Relaxed structures: R-3m LiRhO2(10-14) on F-43m InP(100)

2 cells of LiRhO2(10-14) on 2 of InP(100), with [1-210] along [001]; the film is strained by +1.0% and −3.0% in the plane and +1.3% along its normal. The learned potential PET-MAD placed the film on the substrate, for up to three pairs of terminations. DFT then relaxed up to 6 Å on each side of the interface, with the rest of the substrate held and the rest of the film rigid, and the same atoms of each slab alone.

The interface (16 In, 18 Li, 36 O, 16 P and 18 Rh atoms), relaxed in r2SCAN+rVV10:
104
Lattice="4.162 4.162 0 -4.162 4.162 0 0 0 56" pbc="T T F"
P 0.004 6.188 6.904
In -1.606 6.25 8.726
In 1.603 6.253 8.736
P -2.086 4.17 10.137
P 2.081 4.167 10.134
In -0.003 0.025 11.633
In -0.002 4.137 11.629
P 0 2.081 13.097
P 0 6.243 13.097
In -2.081 2.081 14.569
In 2.081 2.081 14.569
P -2.081 4.162 16.04
P 2.081 4.162 16.04
In 0 0 17.512
In 0 4.162 17.512
P 0 2.081 18.983
P 0 6.243 18.983
In -2.081 2.081 20.455
In 2.081 2.081 20.455
P -2.081 4.162 21.926
P 2.081 4.162 21.926
In 0 0 23.398
In 0 4.162 23.398
P 0 2.081 24.869
P 0 6.243 24.869
In -2.043 2.091 26.351
In -2.117 6.204 26.358
P 2.046 4.157 27.792
P -2.011 4.151 27.879
In -0.021 7.685 29.102
In 0.087 4.751 29.361
P -0.369 2.004 30.344
O 0.337 1.725 31.825
Rh 0.256 3.84 31.938
O 2.321 3.866 32.036
Rh 2.378 5.92 32.033
O -1.801 3.807 32.206
O 0.335 5.862 32.186
Li -1.764 6.046 32.222
Li 0.171 7.943 32.302
O 0.192 3.91 34.106
Rh -1.859 3.874 34.231
Li 2.255 3.909 34.175
Rh 0.214 5.949 34.226
O -1.856 5.931 34.285
O 2.242 5.983 34.264
O 0.249 8.014 34.311
Li 0.13 1.868 34.427
O -1.988 3.996 36.302
Li 2.19 6.034 36.345
O 0.085 6.074 36.284
O 0.153 1.853 36.436
O 2.233 3.929 36.438
Li 0.109 3.993 36.412
Rh -1.959 6.045 36.355
Rh 0.123 8.121 36.364
O -2.075 6.158 38.414
O 0.006 8.239 38.414
Rh 0.038 1.964 38.485
Li -2.042 4.046 38.486
Rh 2.119 4.045 38.485
Li 0.039 6.127 38.486
O 0.068 4.016 38.554
O 2.149 6.098 38.554
O -0.081 2.084 40.541
O 2 4.165 40.541
Li 2.032 2.052 40.614
Rh -0.049 4.132 40.612
Li 4.113 4.133 40.614
Rh 2.032 6.213 40.612
O -2.101 4.104 40.682
O -0.02 6.185 40.682
Li -0.136 2.14 42.742
Rh -2.218 4.22 42.74
Li 1.945 4.221 42.742
O -0.169 4.252 42.669
Rh -0.137 6.301 42.74
O 1.912 6.333 42.669
O 1.974 2.111 42.81
O 4.054 4.192 42.81
O -2.332 4.333 44.799
Li -0.213 4.289 44.787
O -0.251 6.414 44.799
Li 1.869 6.37 44.787
O -0.197 2.2 44.892
Rh 1.857 2.226 44.857
O 1.884 4.281 44.892
Rh 3.938 4.307 44.857
O 1.72 2.36 46.898
O 3.801 4.441 46.898
Rh -0.323 2.322 46.983
Rh 1.758 4.403 46.983
Li -2.434 4.428 47.065
O -0.277 4.358 47.132
O 1.803 6.439 47.132
Li -0.353 6.509 47.065
O -0.401 2.394 49.031
O 1.68 4.475 49.031
Li 1.772 2.321 49.081
O -2.418 4.413 49.073
Li 3.853 4.402 49.081
Rh -0.4 4.475 49.108
O -0.337 6.494 49.073
Rh 1.681 6.556 49.108

The strained slab of R-3m LiRhO2(10-14) alone (18 Li, 36 O and 18 Rh atoms), relaxed in r2SCAN+rVV10:
72
Lattice="4.162 4.162 0 -4.162 4.162 0 0 0 30.24" pbc="T T F"
O 0.27 1.747 6.615
Rh 0.349 3.749 6.6
O 2.351 3.828 6.615
Rh 2.43 5.83 6.6
Li -1.817 5.921 6.649
Li 0.265 8.003 6.649
O -1.745 3.762 6.694
O 0.336 5.843 6.694
O 0.208 3.891 8.57
O 2.289 5.972 8.57
Li 0.278 1.74 8.659
Rh -1.827 3.844 8.723
Li 2.36 3.82 8.657
Rh 0.254 5.925 8.723
O -1.788 5.886 8.83
O 0.293 7.967 8.83
O -1.952 3.969 10.814
O 0.129 6.05 10.814
O 0.183 1.834 10.94
O 2.264 3.915 10.94
Li 0.133 3.965 10.948
Rh -1.923 6.021 10.871
Li 2.213 6.046 10.948
Rh 0.158 8.102 10.871
O -2.044 6.143 12.924
O 0.037 8.224 12.924
Rh 0.069 1.948 12.995
Li -2.011 4.031 12.997
Rh 2.15 4.029 12.995
Li 0.07 6.112 12.997
O 0.098 4.001 13.065
O 2.179 6.082 13.065
O -0.051 2.068 15.052
Rh -0.019 4.117 15.123
O 2.03 4.149 15.052
Li -2.099 6.199 15.124
Rh 2.062 6.198 15.123
Li -0.018 8.28 15.124
O -2.07 4.089 15.193
O 0.011 6.17 15.193
O -0.138 4.237 17.18
O 1.943 6.318 17.18
Li -0.105 2.125 17.252
O 2.004 2.095 17.32
Rh -2.187 4.205 17.25
Li 1.976 4.206 17.252
O 4.085 4.176 17.32
Rh -0.106 6.286 17.25
O -2.301 4.318 19.31
Li -0.182 4.273 19.298
O -0.22 6.399 19.31
Li 1.899 6.354 19.298
O -0.166 2.184 19.403
Rh 1.888 2.21 19.367
O 1.915 4.265 19.403
Rh 3.969 4.291 19.367
O 1.751 2.345 21.408
O 3.832 4.426 21.408
Rh -0.292 2.307 21.493
Rh 1.789 4.388 21.493
O -0.247 4.343 21.642
Li -2.404 4.413 21.576
O 1.834 6.424 21.642
Li -0.323 6.494 21.576
O -0.371 2.379 23.541
O 1.71 4.46 23.541
Li 1.803 2.306 23.592
O -2.387 4.398 23.584
Li 3.884 4.387 23.592
Rh -0.37 4.46 23.619
O -0.306 6.479 23.584
Rh 1.711 6.541 23.619

The interface (16 In, 18 Li, 36 O, 16 P and 18 Rh atoms), relaxed in r2SCAN+rVV10:
104
Lattice="4.162 4.162 0 -4.162 4.162 0 0 0 53.76" pbc="T T F"
In -0.001 0.005 6.664
P 0.001 2.387 6.871
P 0.001 5.946 6.869
In -2.08 6.242 8.424
In 2.078 6.242 8.425
P -2.088 4.161 9.912
P 2.088 4.16 9.913
In 0 0 11.376
In 0 4.162 11.376
P 0 2.081 12.848
P 0 6.243 12.848
In -2.081 2.081 14.319
In 2.081 2.081 14.319
P -2.081 4.162 15.79
P 2.081 4.162 15.79
In 0 0 17.262
In 0 4.162 17.262
P 0 2.081 18.733
P 0 6.243 18.733
In -2.081 2.081 20.205
In 2.081 2.081 20.205
P -2.081 4.162 21.677
P 2.081 4.162 21.677
In 0 0 23.148
In 0 4.162 23.148
P -0.029 2.101 24.617
P 0.023 6.219 24.633
In 2.063 2.11 26.062
In 2.097 6.214 26.168
P 2.529 4.092 27.588
P -2.291 4.218 27.676
In 0.147 4.224 28.067
Rh -2.473 4.359 30.027
Rh -0.408 6.506 30.093
O 1.675 2.269 30.235
O -0.407 4.404 30.158
O 1.619 6.502 30.21
O 3.822 4.366 30.294
Li -0.519 2.284 30.374
Li 1.754 4.514 30.378
O -0.471 6.488 32.105
O -2.529 4.432 32.184
Rh 1.662 2.309 32.273
Li -0.449 4.404 32.273
Rh 3.755 4.377 32.308
Li 1.643 6.525 32.266
O -0.376 2.255 32.403
O 1.7 4.363 32.394
Rh -0.495 2.383 34.444
O 1.56 2.414 34.366
Li -2.574 4.476 34.415
Rh 1.582 4.468 34.437
O 3.634 4.49 34.389
O -0.47 4.439 34.508
O 1.611 6.518 34.512
Li -0.543 6.587 34.575
O -0.614 2.499 36.496
O 1.467 4.58 36.496
Li 1.5 2.468 36.568
O -2.634 4.52 36.636
Rh -0.582 4.548 36.566
Li 3.581 4.549 36.568
O -0.552 6.601 36.636
Rh 1.499 6.629 36.566
O -0.701 4.668 38.623
O 1.38 6.749 38.623
Li -0.669 2.556 38.696
Rh -2.75 4.636 38.694
Li 1.412 4.637 38.696
Rh -0.669 6.717 38.694
O 1.441 2.526 38.764
O 3.522 4.607 38.764
Rh 1.324 2.642 40.822
Li -0.756 4.724 40.824
Rh 3.405 4.723 40.822
O -2.87 4.756 40.751
O -0.789 6.837 40.751
Li 1.325 6.805 40.824
O -0.728 2.614 40.892
O 1.353 4.695 40.892
Rh -0.844 2.729 42.939
O 1.21 2.755 42.881
Li -2.913 4.792 42.869
Rh 1.237 4.81 42.939
O 3.291 4.836 42.881
Li -0.832 6.873 42.869
O -0.817 4.784 42.974
O 1.264 6.865 42.974
O -0.981 2.863 44.98
O 1.1 4.944 44.98
Li 1.108 2.851 45.147
Rh -0.943 4.906 45.065
Li 3.189 4.932 45.147
Rh 1.138 6.987 45.065
O -2.979 4.862 45.214
O -0.897 6.943 45.214
O -1.021 4.978 47.113
O 1.06 7.059 47.113
Li -0.929 2.824 47.163
O 1.124 2.835 47.155
Li 1.152 4.905 47.163
O 3.205 4.916 47.155
Rh -3.101 4.979 47.19
Rh -1.02 7.06 47.19
